Relaxed structures from a DFT study of the gas-phase reaction Al(CH3)3 + cyclo[OSiH2OSiH2OSiH2] → Al(OSiH2OSiH2OSiH2CH3)(CH3)2; second reactant: a molecular model of a siloxane ring of three Si, surface modeled: silica

They can include metastable forms and fragments. Learned potentials proposed many of the starting structures.

A free molecule (1 Al, 3 C, 15 H, 3 O and 3 Si atoms, singlet), relaxed in ωB97X-D3(BJ):
25
pbc="F F F"
Al 1.277 0.54 0.159
C 2.849 -0.377 -0.549
H 3.765 0.219 -0.389
H 2.78 -0.569 -1.633
H 3.013 -1.349 -0.05
C 0.48 2.101 -0.726
H 0.303 1.973 -1.807
H -0.476 2.399 -0.26
H 1.158 2.968 -0.625
C -2.428 -0.023 -1.69
H -2.221 1.048 -1.543
H -3.147 -0.351 -0.923
H -2.898 -0.155 -2.678
Si -0.864 -1.005 -1.592
H 0.173 -0.558 -2.543
H -1.114 -2.458 -1.757
O -0.179 -0.821 -0.051
Si -0.714 -1.627 1.339
H 0.374 -2.542 1.736
H -1.933 -2.353 0.92
O -1.081 -0.547 2.484
Si -0.005 0.644 2.966
H 0.454 0.315 4.336
H -0.765 1.919 2.968
O 1.2 0.61 1.907

The reactants' complex (1 Al, 3 C, 15 H, 3 O and 3 Si atoms, singlet), relaxed in ωB97X-D3(BJ):
25
pbc="F F F"
Al 1.001 0.943 -0.64
C 1.475 -0.039 -2.288
H 0.628 -0.173 -2.981
H 2.221 0.573 -2.828
H 1.951 -1.024 -2.143
C -0.092 2.568 -0.897
H -0.488 3.034 0.022
H 0.562 3.331 -1.358
H -0.936 2.427 -1.594
C 2.29 0.925 0.846
H 3.159 1.571 0.628
H 2.693 -0.084 1.047
H 1.854 1.297 1.79
O -0.425 -0.307 0.096
Si -1.624 0.452 1.002
H -2.578 1.093 0.082
H -0.962 1.384 1.927
O -2.383 -0.724 1.841
Si -2.259 -2.36 1.88
H -1.795 -2.79 3.216
H -3.564 -2.961 1.535
O -1.147 -2.778 0.75
Si -0.189 -1.933 -0.268
H 1.224 -2.249 -0.008
H -0.615 -2.175 -1.656
